Relaxed surfaces of Ti6GaGe (P-6m2)

Miller indices refer to the conventional cell with roughly a = 5.7 Å, c = 4.6 Å. A slab's termination, or an adsorbate's site, needn't be the most stable one. Unless it was free, the lattice is the bulk crystal's, which may come from another functional.

A (0001) slab with Cl added as an adsorbate (ClGa2Ge2Ti12), relaxed in RPBE with the first 8 atoms held:
17
Lattice="5.7499 0 0 -2.875 4.9796 0 0 0 21.6891" pbc="T T F"
Ge 0 3.32 5.994
Ti 1.407 0.812 6.192
Ti 4.343 0.812 6.192
Ti 2.875 3.355 6.192
Ga 0 0 8.43
Ti -1.404 2.509 8.43
Ti 1.404 2.509 8.43
Ti 0 4.941 8.43
Ti 1.431 0.826 10.825
Ti 4.32 0.826 10.826
Ge 0.001 3.319 10.761
Ti 2.876 3.327 10.827
Ti -1.359 2.533 13.048
Ti 1.361 2.534 13.047
Ti -0.001 4.888 13.044
Ga 2.875 4.978 13.061
Cl 2.875 1.655 14.91

A (0001) slab with Cl added as an adsorbate (ClGa2Ge2Ti12), relaxed in RPBE with the first 8 atoms held:
17
Lattice="5.7499 0 0 -2.875 4.9796 0 0 0 21.6891" pbc="T T F"
Ga 0 0 6.027
Ti -1.388 2.518 6.198
Ti 1.388 2.518 6.198
Ti 0 4.922 6.198
Ti 1.413 0.816 8.43
Ti 4.337 0.816 8.43
Ge 0 3.32 8.43
Ti 2.875 3.348 8.43
Ga 0 0 10.805
Ti -1.413 2.504 10.791
Ti 1.413 2.504 10.791
Ti 0 4.951 10.791
Ti 1.432 0.827 13.097
Ti 4.318 0.827 13.097
Ge 0 3.32 13.091
Ti 2.875 3.326 13.097
Cl 0 0 14.984

A (0001) slab with Cl added as an adsorbate (ClGa2Ge2Ti12), relaxed in RPBE with the first 8 atoms held:
17
Lattice="5.7499 0 0 -2.875 4.9796 0 0 0 21.6891" pbc="T T F"
Ga 0 0 6.027
Ti -1.388 2.518 6.198
Ti 1.388 2.518 6.198
Ti 0 4.922 6.198
Ti 1.413 0.816 8.43
Ti 4.337 0.816 8.43
Ge 0 3.32 8.43
Ti 2.875 3.348 8.43
Ti -1.408 2.507 10.825
Ti 1.405 2.507 10.821
Ti -0.001 4.943 10.821
Ga 2.873 4.978 10.772
Ti 1.366 0.789 13.052
Ti 4.375 0.789 13.058
Ge -0.005 3.317 13.103
Ti 2.871 3.395 13.058
Cl 2.864 1.654 14.936

A (0001) slab with OH added as an adsorbate (Ga2Ge2HOTi12), relaxed in RPBE with the first 8 atoms held:
18
Lattice="5.7499 0 0 -2.875 4.9796 0 0 0 21.6891" pbc="T T F"
Ge 0 3.32 5.994
Ti 1.407 0.812 6.192
Ti 4.343 0.812 6.192
Ti 2.875 3.355 6.192
Ga 0 0 8.43
Ti -1.404 2.509 8.43
Ti 1.404 2.509 8.43
Ti 0 4.941 8.43
Ti 1.432 0.827 10.823
Ti 4.317 0.827 10.824
Ge -0.001 3.32 10.775
Ti 2.875 3.325 10.823
Ti -1.386 2.52 13.047
Ti 1.384 2.52 13.045
Ti -0.001 4.919 13.047
Ga 5.749 0 13.073
O 2.873 1.66 14.317
H 2.869 1.663 15.289

A (0001) slab with OH added as an adsorbate (Ga2Ge2HOTi12), relaxed in RPBE with the first 8 atoms held:
18
Lattice="5.7499 0 0 -2.875 4.9796 0 0 0 21.6891" pbc="T T F"
Ga 0 0 6.027
Ti -1.388 2.518 6.198
Ti 1.388 2.518 6.198
Ti 0 4.922 6.198
Ti 1.413 0.816 8.43
Ti 4.337 0.816 8.43
Ge 0 3.32 8.43
Ti 2.875 3.348 8.43
Ga 0 0.002 10.784
Ti -1.409 2.508 10.823
Ti 1.408 2.507 10.823
Ti 0 4.948 10.825
Ti 1.39 0.805 13.046
Ti 4.358 0.806 13.046
Ti 2.874 3.374 13.043
Ge -0.001 3.322 13.124
O 2.873 1.663 14.329
H 2.875 1.668 15.299

A (0001) slab with OH added as an adsorbate (Ga2Ge2HOTi12), relaxed in RPBE with the first 8 atoms held:
18
Lattice="5.7499 0 0 -2.875 4.9796 0 0 0 21.6891" pbc="T T F"
Ge 0 3.32 5.994
Ti 1.407 0.812 6.192
Ti 4.343 0.812 6.192
Ti 2.875 3.355 6.192
Ga 0 0 8.43
Ti -1.404 2.509 8.43
Ti 1.404 2.509 8.43
Ti 0 4.941 8.43
Ti 1.432 0.828 10.795
Ti 4.315 0.828 10.794
Ge -0.001 3.32 10.796
Ti 2.874 3.325 10.795
Ga 5.749 0.001 13.06
Ti -1.425 2.498 13.077
Ti 1.425 2.5 13.075
Ti 0.002 4.968 13.074
O -0.003 3.322 14.407
H 0.001 3.331 15.377
